Relaxed structures: amorphous SiO2/HfO2 with an oxide layer of 75% Cs and 25% La

Each slab has the added oxide between SiO2 below and HfO2 above. Learned potentials melted, quenched and relaxed it. DFT then relaxed only its middle, for up to 12 steps.

A slab (Cs6Hf24La2O102Si24), relaxed in r2SCAN:
158
Lattice="10.5 0 0 0 10.5 0 0 0 30" pbc="T T F"
O 0.125 0.099 5.036
O 0.422 7.996 5.094
O 2.744 9.601 5.243
O 8.546 9.056 5.34
O 8.246 1.367 5.461
Si 1.164 9.407 5.502
O 7.656 3.997 5.645
O 8.871 6.288 5.603
Si 9.131 0.048 5.743
Si 9.46 7.758 5.824
O 4.395 0.877 6.193
O 6.388 6.367 6.18
O 4.925 8.612 6.258
Si 7.702 5.45 6.379
Si 3.871 9.848 6.428
Si 7.792 2.586 6.45
O 3.899 6.18 6.9
Si 5.206 7.167 6.941
O 3.931 3.467 7.004
O 6.352 2.299 7.104
O 1.158 9.436 7.114
Si 4.771 2.083 7.236
O 9.299 10.493 7.372
O 9.624 7.905 7.459
O 8.867 2.793 7.661
Si 3.706 4.853 7.836
Si 10.282 9.322 7.92
O 7.91 5.144 7.985
O 3.472 9.816 8.016
O 2.251 5.004 8.535
O 5.641 7.363 8.506
O 4.45 1.598 8.749
O 1.402 2.284 8.732
Si 8.786 3.986 8.772
O 4.891 4.949 9.028
O 10.314 4.422 9.098
Si 1.308 3.862 9.248
Si 3.881 0.187 9.323
O 0.296 9.951 9.325
Si 1.021 0.919 9.613
Si 5.065 6.436 9.794
O 7.906 3.592 10.035
O 2.507 0.473 10.186
O 5.082 10.017 10.165
O 10.367 1.585 10.536
O 3.552 6.435 10.527
O 7.731 0.38 10.605
O 1.97 3.997 10.732
O 6.108 6.589 11.043
Si 9.1 0.905 11.329
Si 6.26 10.42 11.26
Si 2.899 5.177 11.436
La 6.189 3.399 11.5
O 10.272 7.522 11.84
O 9.858 4.666 12.013
O 5.721 1.161 12.114
O 6.569 9.041 12.058
O 9.835 10.183 12.06
O 4.062 4.431 12.22
O 8.69 2.1 12.322
O 1.724 5.87 12.439
Si 0.049 6.044 12.5
Si 6.244 7.491 12.483
Si 10.362 8.877 12.831
Si 9.004 3.59 12.968
O 7.517 4.112 13.212
Cs 2.033 1.706 13.268
O 4.896 7.423 13.328
O 7.506 6.964 13.371
O 1.34 9.065 13.415
O 10.05 6.28 14.025
O 9.283 8.729 14.056
O 10.031 3.213 14.173
La 2.785 7.4 14.194
Si 8.735 7.224 14.442
Cs 6.951 0.279 15.248
Cs 5.196 4.524 15.348
Si 9.78 3.265 15.817
O 8.417 7.175 15.986
O 8.32 2.648 16.122
O 2.602 6.664 16.157
O 9.917 4.781 16.274
O 0.385 2.372 16.614
O 5.81 2.092 17.357
O 7.078 4.985 17.389
Cs 10.095 9.559 17.512
Hf 8.999 5.967 17.622
Cs 3.871 10.126 17.821
Hf 7.364 2.956 17.948
Hf 2.175 6.055 18.04
O 0.277 6.74 18.013
O 4.025 5.098 18.133
O 5.919 7.557 18.129
Hf 0.2 2.625 18.665
O 9.211 4.243 18.837
Hf 5.71 5.663 18.829
O 8.845 1.665 18.883
O 1.438 1.093 19.131
O 1.529 4.214 19.06
O 2.733 7.507 19.179
O 8.346 7.242 19.316
O 7.093 10.29 19.27
O 6.759 4 19.735
Hf 6.442 8.481 19.816
O 4.732 9.236 20.428
Hf 8.35 0.476 20.633
O 5.322 6.694 20.553
O 10.114 10.092 20.605
Cs 4.882 1.913 20.685
O 10.322 2.814 20.764
Hf 8.537 4.025 20.855
Hf 1.298 0.528 21.033
Hf 3.582 7.673 20.975
Hf 1.381 4.237 21.075
O 10.269 5.528 21.066
Hf 9.174 7.202 21.127
O 7.789 9.026 21.446
O 7.745 2.228 21.511
O 2.481 5.846 21.511
O 2.253 9.35 21.491
O 2.191 2.353 21.554
O 7.809 5.856 21.558
O 3.743 0.553 23.169
O 8.995 0.554 23.181
O 3.743 4.06 23.174
O 8.994 4.057 23.182
O 3.742 7.553 23.171
O 8.995 7.551 23.181
O 1.216 0.553 23.367
O 6.467 0.554 23.371
O 1.213 4.057 23.362
O 6.468 4.055 23.371
O 1.212 7.55 23.367
O 6.467 7.554 23.374
Hf 2.332 2.306 23.649
Hf 7.585 2.304 23.662
Hf 2.333 5.804 23.654
Hf 7.585 5.806 23.665
Hf 2.33 9.302 23.651
Hf 7.583 9.304 23.663
Hf 4.993 0.553 24.756
Hf 10.25 0.552 24.762
Hf 4.997 4.054 24.759
Hf 10.251 4.053 24.763
Hf 4.992 7.554 24.76
Hf 10.248 7.551 24.765
O 3.7 2.305 25.123
O 8.954 2.304 25.136
O 3.699 5.813 25.132
O 8.952 5.81 25.142
O 3.7 9.305 25.124
O 8.956 9.306 25.135
O 0.897 2.306 25.178
O 6.141 2.304 25.183
O 0.897 5.799 25.185
O 6.14 5.802 25.187
O 0.898 9.301 25.184
O 6.141 9.305 25.187

A slab (Cs6Hf24La2O102Si24), relaxed in r2SCAN:
158
Lattice="10.5 0 0 0 10.5 0 0 0 30" pbc="T T F"
O 9.705 2.914 5.143
O 0.666 5.363 5.061
O 2.442 7.147 5.431
O 4.953 0.424 5.502
O 10.183 0.298 5.57
O 7.594 1.298 5.581
O 0.193 8.203 5.668
O 2.316 9.972 5.668
Si 9.18 1.547 5.92
Si 10.303 4.247 5.877
O 4.221 5.457 5.909
Si 0.956 6.766 5.885
O 5.508 2.968 6.037
O 4.506 8.368 6.13
Si 0.749 9.684 6.133
Si 6.073 1.426 6.184
O 6.653 5.391 6.175
Si 3.874 9.891 6.205
O 9.153 5.271 6.335
Si 3.725 6.947 6.367
Si 5.353 4.503 6.554
O 0.578 3.699 7.198
Si 7.882 5.614 7.18
O 9.308 1.839 7.518
O 0.909 6.389 7.484
O 6.154 0.969 7.75
O 7.91 7.113 7.831
O 0.769 9.697 7.767
O 3.804 10.355 7.769
O 3.369 6.848 7.963
O 5.13 4.514 8.175
Si 10.492 2.656 8.294
O 7.689 4.542 8.401
Si 4.909 0.551 8.718
O 1.204 1.643 8.671
Si 2.011 6.292 8.669
Si 0.679 0.134 9.061
O 4.342 1.945 9.331
Si 6.314 4.799 9.278
O 2.206 4.831 9.356
Si 7.85 7.235 9.459
O 9.677 0.078 9.694
O 9.957 3.174 9.723
O 7.662 8.81 9.729
O 6.539 6.309 9.87
O 1.709 7.342 9.864
O 5.31 10.147 9.979
O 9.199 6.814 10.259
O 1.704 10.246 10.303
O 5.92 3.832 10.495
Si 8.586 9.799 10.624
Si 4.762 2.716 10.693
Si 2.34 4.53 10.963
O 3.388 3.34 11.266
Si 5.864 0.141 11.431
O 7.486 0.235 11.368
Si 10.199 3.137 11.364
Si 2.05 7.26 11.455
Si 1.713 0.645 11.617
O 0.918 4.204 11.593
O 5.332 1.64 11.741
O 0.575 1.686 11.721
O 2.89 5.873 11.685
O 9.393 8.973 11.738
Si 9.532 7.312 11.832
O 3.026 8.416 11.95
O 0.63 7.176 12.205
O 9.005 3.301 12.324
O 5.228 9.697 12.567
O 2.759 0.314 12.723
O 8.581 6.611 12.834
Si 3.679 9.394 13.093
Cs 5.713 6.168 13.431
Cs 7.898 1.314 14.428
La 9.081 4.885 14.605
O 3.596 8.941 14.558
O 6.837 4.111 14.887
O 0.42 3.418 15.521
Cs 0.544 8.702 15.701
O 8.953 6.647 15.875
Cs 2.999 4.709 15.976
Cs 5.875 8.707 16.461
Hf 6.539 3.868 16.83
O 8.601 3.991 16.834
O 9.422 1.086 16.858
O 6.359 1.871 16.936
O 5.607 5.727 17.06
Hf 10.16 2.931 17.237
O 1.229 6.53 17.32
Cs 2.273 1.067 17.508
La 9.251 6.173 18.083
O 4.476 2.901 18.343
O 0.006 9.51 18.509
O 0.539 4.331 18.583
O 7.215 9.993 18.639
O 4.32 10.358 18.648
Hf 9.071 0.417 18.721
O 7.126 4.578 18.747
Hf 5.752 1.294 18.843
O 3.737 5.403 19.017
Hf 5.692 6.07 19.071
Hf 1.845 6.188 19.115
O 10.347 1.917 19.195
O 7.509 7.227 19.218
O 7.735 1.896 19.419
O 2.439 8.034 19.58
O 0.094 6.964 19.94
O 5.237 7.844 19.959
O 2.316 2.411 20.195
Hf 3.867 3.603 20.204
Hf 0.539 8.854 20.298
Hf 7.131 8.858 20.312
Hf 3.853 9.312 20.286
Hf 0.574 3.376 20.413
Hf 7.311 3.531 20.454
O 5.51 2.391 20.569
O 9.07 9.818 20.704
O 9.147 4.353 20.8
O 2.004 4.88 20.849
O 5.676 4.948 20.824
O 2.064 10.134 20.884
O 5.68 10.199 20.88
O 0.355 3.63 22.503
O 3.858 3.627 22.499
O 7.357 3.631 22.498
O 0.364 8.881 22.485
O 3.858 8.879 22.496
O 7.357 8.881 22.489
O 0.362 0.91 22.682
O 3.863 0.906 22.695
O 7.36 0.909 22.689
O 0.364 6.155 22.688
O 3.861 6.155 22.689
O 7.361 6.159 22.686
Hf 2.112 5.04 22.982
Hf 5.611 5.041 22.978
Hf 9.11 5.043 22.983
Hf 2.11 10.292 22.974
Hf 5.612 10.293 22.98
Hf 9.111 10.296 22.968
Hf 0.36 2.375 24.083
Hf 3.862 2.378 24.084
Hf 7.361 2.38 24.082
Hf 0.364 7.632 24.072
Hf 3.862 7.626 24.079
Hf 7.362 7.631 24.074
O 2.106 8.924 24.449
O 9.112 8.927 24.439
O 2.107 1.229 24.503
O 5.614 1.23 24.51
O 9.113 1.232 24.5
O 2.111 3.672 24.458
O 5.609 3.672 24.453
O 9.104 3.676 24.46
O 2.113 6.482 24.504
O 5.612 6.48 24.502
O 9.113 6.486 24.502
O 5.614 8.921 24.451

A slab (Cs6Hf24La2O102Si24), relaxed in r2SCAN:
158
Lattice="10.5 0 0 0 10.5 0 0 0 31" pbc="T T F"
O 6.724 8.22 5.429
O 9.567 7.525 5.45
O 1.742 6.793 5.906
O 4.538 7.1 5.95
Si 8.147 7.855 6.218
Si 0.199 6.823 6.428
Si 5.357 8.448 6.367
O 7.968 3.675 6.599
O 10.166 5.298 6.678
Si 3.17 6.574 6.678
O 4.016 9.436 6.709
O 6.979 1.038 6.891
O 5.403 3.307 6.879
O 3.407 5.007 6.93
O 8.493 9.266 7
O 7.877 6.436 7.063
Si 6.842 2.643 7.227
Si 8.683 5.002 7.284
O 6.141 8.973 7.724
Si 7.304 10.127 7.712
Si 4.506 4.257 7.845
O 0.11 7.643 7.83
O 3.148 7.397 8.083
Si 3.329 9.028 8.158
O 1.824 9.548 8.407
O 6.963 2.756 8.836
O 5.345 5.358 8.759
O 3.683 3.305 8.856
O 8.854 4.557 8.857
Si 0.592 8.653 8.994
O 7.638 0.006 9.238
O 9.391 1.949 9.484
O 4.172 9.455 9.473
O 10.077 9.801 9.477
Si 8.349 3.204 9.581
Si 9.015 0.397 9.928
Si 5.552 5.702 10.341
O 0.884 7.81 10.328
Si 3.598 3.58 10.535
O 4.783 7.11 10.571
Si 4.883 8.697 10.724
O 9.549 5.966 10.902
O 6.361 9.37 10.883
O 4.897 4.414 11.031
O 2.314 4.502 10.995
O 7.006 5.888 11.002
O 8.239 3.596 11.127
O 3.647 2.224 11.442
O 8.824 0.268 11.524
Si 10.461 7.143 11.493
Si 8.342 5.154 11.645
Cs 0.821 1.687 12.118
O 9.46 8.248 12.168
O 4.538 9.15 12.306
Si 5.989 10.012 12.355
Si 2.073 5.2 12.512
O 1.031 6.489 12.496
O 5.647 1.046 12.643
Si 8.844 9.647 12.726
Si 4.274 1.905 12.974
O 8.574 5.151 13.207
O 7.281 9.562 13.25
O 3.355 5.683 13.308
O 1.442 4.067 13.475
O 3.229 0.917 13.755
O 4.495 3.181 13.881
O 9.788 10.15 13.877
Cs 6.457 6.825 14.051
O 9.833 2.061 14.974
La 10.04 4.33 14.956
Cs 2.717 8.111 14.951
Hf 3.25 4.382 15.053
O 1.259 0.238 15.316
Si 10.118 0.491 15.287
Si 2.678 1.05 15.342
O 4.625 5.727 15.559
O 2.378 2.582 15.731
O 1.512 5.268 16.004
O 3.679 0.421 16.418
O 9.397 10.361 16.53
O 9.069 5.377 16.814
O 6.77 6.85 17.153
O 3.697 4.192 17.327
Hf 4.993 5.784 17.505
Cs 6.708 9.917 17.488
Si 7.827 5.748 17.752
O 6.789 4.443 17.942
O 3.321 6.797 17.852
Hf 2.009 5.31 17.981
Cs 9.798 2.313 18.112
La 3.338 1.932 18.373
Cs 0.707 8.727 18.596
O 1.822 3.635 19.119
O 8.14 6.139 19.314
O 1.654 0.763 19.533
O 5.185 5.733 19.645
O 5.033 3.013 19.708
O 1.136 5.953 19.667
O 4.847 0.447 19.971
Hf 6.578 4.221 20.045
O 8.31 0.73 20.203
O 8.518 3.773 20.274
O 3.78 8.038 20.885
O 9.336 8.13 20.914
Hf 1.436 4.493 20.998
Hf 8.625 6.346 21.243
O 6.578 8.297 21.219
O 0.177 2.774 21.328
Hf 4.917 9.529 21.326
Hf 1.466 1.19 21.396
Hf 4.81 1.963 21.426
O 2.888 2.695 21.377
Hf 4.753 6.469 21.404
Hf 8.263 9.657 21.433
Hf 8.646 2.232 21.5
O 6.632 2.846 21.676
O 6.709 5.551 21.816
O 3.165 5.361 21.888
O 10.197 5.379 21.937
O 3.313 0.216 22.021
O 10.049 0.253 21.999
O 6.522 0.224 22.07
O 1.403 1.542 23.601
O 4.915 1.544 23.598
O 8.408 1.549 23.599
O 1.412 6.792 23.593
O 4.907 6.794 23.596
O 8.407 6.797 23.593
O 1.409 4.263 23.79
O 4.908 4.265 23.786
O 8.408 4.27 23.794
O 1.406 9.515 23.791
O 4.907 9.516 23.795
O 8.407 9.52 23.79
Hf 3.157 0.129 24.081
Hf 6.657 0.135 24.083
Hf 10.157 0.135 24.082
Hf 3.158 5.381 24.077
Hf 6.657 5.383 24.076
Hf 10.159 5.381 24.076
Hf 1.407 2.796 25.184
Hf 4.909 2.797 25.18
Hf 8.408 2.797 25.185
Hf 1.406 8.042 25.179
Hf 4.907 8.044 25.182
Hf 8.406 8.047 25.178
O 10.16 6.751 25.548
O 3.16 1.5 25.551
O 6.662 1.502 25.559
O 10.155 1.501 25.559
O 3.158 3.942 25.607
O 6.655 3.945 25.605
O 10.159 3.944 25.608
O 3.158 6.748 25.551
O 6.656 6.751 25.55
O 3.154 9.191 25.61
O 6.657 9.193 25.608
O 10.155 9.192 25.607

A slab (Cs6Hf24La2O102Si24), relaxed in r2SCAN:
158
Lattice="10.5 0 0 0 10.5 0 0 0 30" pbc="T T F"
O 8.241 4.316 5.123
O 0.232 5.026 5.242
O 5.349 4.508 5.255
O 10.277 2.437 5.645
O 2.716 5.594 5.656
O 0.695 7.567 5.713
Si 9.689 3.949 5.829
Si 6.854 4.629 5.938
O 0.072 10.287 5.891
O 8.18 1.117 6.085
Si 1.188 6.043 6.06
O 2.595 9.152 6.072
Si 3.985 4.705 6.181
O 5.634 1.477 6.305
Si 9.772 1.103 6.443
O 3.477 3.138 6.42
O 6.851 6.189 6.448
Si 0.996 9.025 6.379
O 5.046 8.304 6.884
Si 7.044 1.832 7
Si 4.295 1.884 7.117
O 6.988 3.467 7.089
Si 3.743 9.258 7.221
O 3.729 0.395 7.434
O 4.532 5.652 7.432
Si 5.669 6.847 7.387
O 9.613 4.097 7.456
O 0.929 5.877 7.671
O 0.747 9.041 7.99
O 9.845 1.242 8.094
O 7.288 1.22 8.496
O 4.702 2.615 8.501
Si 10.188 5.199 8.494
O 3.22 8.6 8.614
O 8.946 6.193 8.779
O 6.398 7.083 8.812
Si 1.721 8.395 9.215
Si 8.689 1.349 9.297
Si 7.726 6.669 9.688
O 0.48 4.665 9.808
O 1.812 6.884 9.816
O 3.252 4.583 9.942
Si 4.174 3.208 9.962
O 8.351 2.759 10.114
O 8.877 0.07 10.227
O 7.321 5.298 10.441
Si 1.85 5.369 10.409
O 8.16 7.968 10.511
O 1.467 9.283 10.496
Cs 5.295 10.43 10.481
O 3.184 2.126 10.691
O 5.633 3.373 10.71
Si 7.253 3.737 10.892
Si 8.515 9.371 11.336
Cs 5.079 6.843 11.892
O 1.817 5.462 12.031
Si 1 9.552 12.021
Si 2.266 1.938 12.077
O 9.933 9.187 12.12
O 1.359 0.616 12.151
O 1.125 3.07 12.176
O 7.354 9.788 12.276
O 7.623 3.708 12.448
O 4.066 9.304 12.534
O 9.917 4.936 13.002
Si 0.96 4.437 13.064
O 3.341 2.027 13.248
O 1.63 8.76 13.276
Si 8.327 4.849 13.507
O 7.544 6.215 13.472
Si 3.192 9.005 13.797
Cs 8.593 1.343 14.091
O 5.521 1.293 14.521
O 1.535 4.268 14.537
Cs 5.011 4.325 14.451
Si 3.968 1.302 14.609
O 3.647 7.698 14.632
O 3.205 10.337 14.811
O 8.284 4.102 14.928
Cs 6.546 8.94 14.93
Cs 10.257 7.097 15.379
O 3.176 2.048 15.856
O 3.09 5.446 16.52
Hf 2.016 3.761 16.608
Hf 3.28 7.405 16.646
O 1.962 8.95 16.555
O 0.866 1.837 17.035
Hf 2.316 0.331 17.064
O 5.804 2.762 17.117
La 7.446 4.167 17.1
O 0.353 4.569 17.287
O 5.035 8.089 17.258
O 4.041 0.343 18.203
O 3.156 3.3 18.381
O 8.136 5.976 18.392
O 0.002 7.195 18.39
O 8.954 3.163 18.657
O 3.022 7.641 18.652
O 1.206 10.434 18.728
Hf 10.351 1.566 18.811
O 9.102 10.371 18.784
Hf 5.005 2.32 18.857
Hf 10.087 5.319 18.953
Hf 4.565 9.03 18.996
Hf 0.047 8.834 19.405
O 6.261 4.002 19.524
O 6.469 8.946 19.597
O 6.619 1.396 19.816
O 0.904 2.536 20.046
O 1.296 5.273 20.043
La 7.015 6.612 20.265
Hf 7.802 10.296 20.331
Hf 7.826 3.125 20.395
Hf 2.571 3.511 20.38
Hf 2.554 6.859 20.445
O 3.962 2.056 20.655
O 8.889 4.942 20.744
O 8.962 8.584 20.743
O 9.045 1.487 20.816
O 3.8 5.173 20.845
O 1.214 8.272 20.783
O 4.132 8.287 20.813
O 2.634 3.31 22.483
O 7.884 3.304 22.484
O 2.633 6.805 22.483
O 7.883 6.808 22.483
O 2.632 10.304 22.482
O 7.882 10.306 22.484
O 5.162 3.305 22.681
O 10.413 3.305 22.679
O 5.162 6.807 22.678
O 10.411 6.801 22.68
O 5.163 10.306 22.68
O 10.409 10.304 22.68
Hf 4.05 1.555 22.964
Hf 9.298 1.555 22.966
Hf 4.048 5.056 22.966
Hf 9.298 5.053 22.967
Hf 4.048 8.556 22.965
Hf 9.297 8.552 22.965
Hf 1.386 3.304 24.07
Hf 6.636 3.305 24.07
Hf 1.385 6.802 24.07
Hf 6.634 6.806 24.069
Hf 1.384 10.303 24.067
Hf 6.636 10.305 24.071
O 2.682 1.557 24.435
O 7.933 1.558 24.441
O 2.682 5.058 24.442
O 7.93 5.056 24.438
O 2.683 8.555 24.44
O 7.933 8.555 24.442
O 0.241 1.555 24.493
O 5.49 1.555 24.495
O 0.239 5.053 24.496
O 5.489 5.057 24.494
O 0.241 8.553 24.49
O 5.491 8.558 24.492

A slab (Cs6Hf24La2O102Si24), relaxed in r2SCAN:
158
Lattice="10.5 0 0 0 10.5 0 0 0 30" pbc="T T F"
O 6.974 1.133 5.023
O 1.548 0.157 5.247
O 4.211 0.313 5.204
O 9.504 0.503 5.213
O 8.792 3.213 5.213
Si 8.408 1.641 5.612
O 10.424 8.464 5.741
Si 5.689 0.572 5.874
Si 2.854 0.858 5.92
O 9.564 5.928 5.861
Si 0.152 10.073 5.907
O 3.076 2.492 5.995
O 7.142 5.053 6.14
Si 8.686 4.574 6.158
O 6.045 9.573 6.368
Si 9.586 7.378 6.638
O 8.088 7.968 6.738
O 4.683 4.481 6.757
O 5.433 1.809 6.91
Si 4.251 2.934 7.056
O 8.391 1.663 7.247
Si 5.97 5.375 7.204
O 5.741 6.997 7.283
Si 6.633 8.383 7.281
O 2.651 0.529 7.53
O 0.215 10.229 7.542
O 0.504 2.255 7.585
O 9.149 4.119 7.652
Si 9.465 2.589 8.049
Si 1.196 0.878 8.164
O 10.138 7.206 8.172
O 3.826 2.789 8.596
O 6.43 4.784 8.639
O 6.766 9.087 8.723
O 0.349 4.813 9.387
Si 0.264 6.411 9.437
O 1.846 6.782 9.646
O 0.896 0.714 9.739
O 9.644 2.588 9.673
Si 3.559 3.115 10.127
Si 7.288 9.77 10.13
Si 5.832 4.871 10.17
O 6.777 0.839 10.262
Si 0.391 3.493 10.307
O 8.977 9.821 10.283
O 1.976 3.029 10.365
O 4.225 4.584 10.355
O 1.212 8.979 10.607
O 9.853 6.815 10.74
Si 0.082 10.143 10.678
O 6.589 3.581 10.839
O 6.007 6.325 10.863
Si 2.175 7.716 10.921
O 4.468 2.058 11.014
O 3.772 7.976 11.078
Si 6.128 2.039 11.169
O 6.41 8.903 11.215
Si 5.367 7.667 11.632
O 0.059 3.699 11.828
O 0.19 0.122 12.23
Si 10.236 6.965 12.323
O 1.416 7.066 12.262
O 6.48 1.8 12.716
O 9.642 8.337 12.969
O 9.67 5.685 13.159
O 5.254 7.54 13.194
Si 10.066 4.03 13.325
O 8.44 0.261 13.386
O 8.71 3.071 13.511
Si 9.832 9.923 13.457
Cs 3.892 10.393 13.516
Si 7.749 1.712 13.804
Cs 6.707 5.279 14.283
O 0.627 3.889 14.463
Cs 2.562 6.446 14.809
O 10.484 9.98 14.912
O 7.196 1.677 15.256
Cs 6.921 9.192 15.835
Cs 2.953 2.913 15.902
Cs 9.105 3.339 16.637
O 4.533 0.196 16.73
O 9.406 7.856 16.671
O 1.91 8.532 16.735
Hf 0.034 9.476 16.954
O 5.621 3.494 17.173
O 7.421 5.849 17.344
O 3.848 5.859 17.357
O 1.602 0.617 17.575
Hf 3.139 9.791 17.666
O 9.314 0.366 17.812
Hf 5.598 5.22 17.931
Hf 8.876 6.847 18.31
La 5.475 1.588 18.538
La 2.101 6.727 18.746
O 0.029 5.609 18.75
O 7.52 8.12 18.925
O 3.848 8.325 18.9
O 0.153 8.411 18.859
O 3.47 2.969 18.963
O 0.209 2.884 19.147
O 7.534 2.451 19.23
Hf 1.903 1.693 19.387
O 3.353 0.27 19.53
Hf 9.234 1.328 19.558
O 5.506 4.88 19.905
O 8.562 5.193 20.217
O 5.789 10.236 20.211
O 0.572 0.479 20.26
Hf 10.488 4.411 20.444
O 2.033 5.106 20.508
Hf 7.239 3.793 20.735
Hf 3.713 3.92 20.74
Hf 7.238 8.907 20.68
Hf 4.06 9.185 20.693
O 8.712 10.318 20.675
Hf 0.115 9.095 20.75
O 2.032 8.259 21.053
O 2.22 2.546 21.22
O 5.447 2.724 21.201
O 9.087 2.817 21.211
O 9.079 7.843 21.229
O 5.507 7.868 21.243
O 0.283 3.89 22.85
O 3.775 3.891 22.847
O 7.287 3.888 22.85
O 0.282 9.139 22.843
O 3.779 9.138 22.842
O 7.287 9.138 22.844
O 0.28 1.362 23.044
O 3.777 1.361 23.042
O 7.283 1.361 23.039
O 0.279 6.609 23.043
O 3.781 6.61 23.042
O 7.279 6.609 23.038
Hf 2.029 2.477 23.333
Hf 5.53 2.475 23.326
Hf 9.032 2.479 23.331
Hf 2.029 7.724 23.324
Hf 5.531 7.725 23.327
Hf 9.03 7.727 23.325
Hf 0.279 5.139 24.436
Hf 3.779 5.139 24.434
Hf 7.28 5.141 24.433
Hf 0.28 10.387 24.43
Hf 3.779 10.386 24.429
Hf 7.282 10.39 24.429
O 2.032 3.843 24.81
O 5.527 3.844 24.798
O 9.035 3.844 24.808
O 2.032 9.09 24.799
O 5.531 9.093 24.797
O 9.033 9.093 24.8
O 2.029 1.032 24.86
O 5.531 1.034 24.852
O 9.029 1.036 24.858
O 2.028 6.286 24.857
O 5.531 6.287 24.86
O 9.026 6.288 24.857

A slab (Cs6Hf24La2O102Si24), relaxed in r2SCAN:
158
Lattice="10.5 0 0 0 10.5 0 0 0 30" pbc="T T F"
O 3.003 5.303 5.084
O 2.218 7.992 5.117
O 0.328 6.162 5.317
O 0.389 10.054 5.354
O 3.007 0.001 5.647
O 3.948 2.685 5.638
Si 1.937 6.441 5.622
O 8.006 0.011 5.775
O 9.13 8.247 5.843
Si 4.059 4.326 5.93
O 5.602 4.932 5.864
Si 1.809 9.397 5.88
O 8.254 5.712 6.082
Si 9.46 9.825 6.138
Si 9.542 6.713 6.195
Si 3.913 1.186 6.357
O 5.473 0.71 6.512
Si 6.841 5.403 6.862
Si 6.946 0.243 7.019
O 2.064 6.485 7.247
O 3.537 4.511 7.411
O 1.465 8.93 7.442
O 9.767 10.467 7.628
O 6.519 6.773 7.685
O 10.076 6.903 7.722
O 3.166 1.264 7.802
O 7.048 4.171 7.917
O 6.835 9.361 7.889
O 7.665 1.368 7.97
Si 1.074 7.456 8.083
Si 9.141 1.09 8.644
O 1.256 4.326 8.565
Si 6.793 7.977 8.744
O 10.055 2.446 8.88
Si 2.882 4.466 8.865
Si 3.142 1.506 9.403
Si 10.414 3.944 9.359
O 9.041 4.785 9.373
Si 7.469 4.258 9.479
O 3.395 3.119 9.631
O 3.239 5.797 9.736
O 1.028 7.213 9.676
O 8.178 7.872 9.651
O 5.684 7.761 9.899
O 9.016 0.3 10.015
O 4.146 0.483 10.147
O 1.661 1.221 10.06
O 6.493 5.309 10.2
O 7.43 2.908 10.344
O 3.272 8.488 10.719
O 0.549 4.638 10.874
Si 0.668 6.352 11.012
Si 5.995 6.597 11.029
Si 3.298 6.898 10.984
Si 8.459 7.751 11.26
Si 3.923 9.894 11.409
Si 9.025 0.16 11.603
O 9.78 6.861 11.582
Si 1.444 1.059 11.673
O 4.608 6.403 11.819
O 9.386 3.142 11.948
O 1.98 6.554 11.918
Si 7.766 2.748 11.977
O 7.216 7.02 11.99
O 8.681 9.146 12.005
O 0.038 0.402 12.118
O 2.612 0.103 12.21
O 7.928 1.125 12.246
O 1.433 2.56 12.324
Si 0.294 3.733 12.435
O 5.08 9.635 12.397
O 6.854 3.471 12.99
O 0.412 4.699 13.624
Cs 3.719 4.308 14.348
Cs 6.582 0.479 14.783
Cs 0.468 7.36 14.812
Cs 3.254 9.725 15.079
Cs 7.493 5.163 15.305
O 4.296 1.759 15.89
Cs 10.245 1.941 15.945
O 6.081 8.344 16.334
O 2.969 7.005 16.466
O 8.886 7.327 16.485
O 1.965 3.545 16.756
O 5.37 5.437 17.238
O 8.47 10.253 17.306
Hf 3.235 2.173 17.378
Hf 4.661 7.311 17.356
O 1.854 0.625 17.463
Hf 7.701 8.348 17.466
La 1.998 5.391 18.124
O 4.399 8.944 18.647
O 4.128 3.553 18.691
O 6.711 6.979 18.839
O 10.299 1.685 18.96
O 6.761 1.361 19.098
O 3.853 6.434 19.14
O 0.194 6.467 19.076
Hf 8.69 0.447 19.162
Hf 5.583 5.09 19.25
O 3.556 1.084 19.283
Hf 1.423 0.303 19.393
O 7.399 4.16 19.616
O 7.316 9.394 19.561
Hf 5.316 10.438 19.634
O 10.128 9.601 19.726
O 1.931 3.93 20.132
O 2.03 9.001 20.111
Hf 0.217 7.725 20.52
Hf 3.486 2.749 20.603
La 10.345 3.389 20.597
Hf 3.599 7.827 20.615
Hf 6.806 2.637 20.72
Hf 6.952 7.779 20.716
O 5.156 3.877 20.93
O 1.733 1.442 21.09
O 8.607 1.592 21.078
O 5.393 6.519 21.111
O 8.795 7.006 21.126
O 5.216 9.091 21.087
O 5.22 1.327 21.199
O 1.882 6.724 21.211
O 0.015 2.627 22.815
O 3.517 2.624 22.818
O 7.014 2.625 22.815
O 0.024 7.873 22.799
O 3.517 7.872 22.802
O 7.02 7.876 22.801
O 0.02 0.099 23.003
O 3.518 0.097 23.006
O 7.017 0.099 23.01
O 0.019 5.345 22.999
O 3.52 5.343 23.001
O 7.019 5.346 22.994
Hf 1.769 1.213 23.297
Hf 5.268 1.214 23.302
Hf 8.769 1.214 23.299
Hf 1.77 6.46 23.282
Hf 5.269 6.462 23.28
Hf 8.769 6.463 23.28
Hf 0.017 3.879 24.397
Hf 3.519 3.878 24.4
Hf 7.018 3.881 24.395
Hf 0.02 9.122 24.387
Hf 3.518 9.121 24.39
Hf 7.019 9.123 24.391
O 1.764 2.58 24.772
O 5.27 2.583 24.775
O 8.766 2.585 24.771
O 1.769 5.022 24.815
O 5.27 5.027 24.816
O 8.766 5.029 24.814
O 1.768 7.824 24.758
O 5.272 7.829 24.753
O 8.771 7.83 24.753
O 1.768 10.266 24.819
O 5.265 10.27 24.825
O 8.772 10.271 24.82
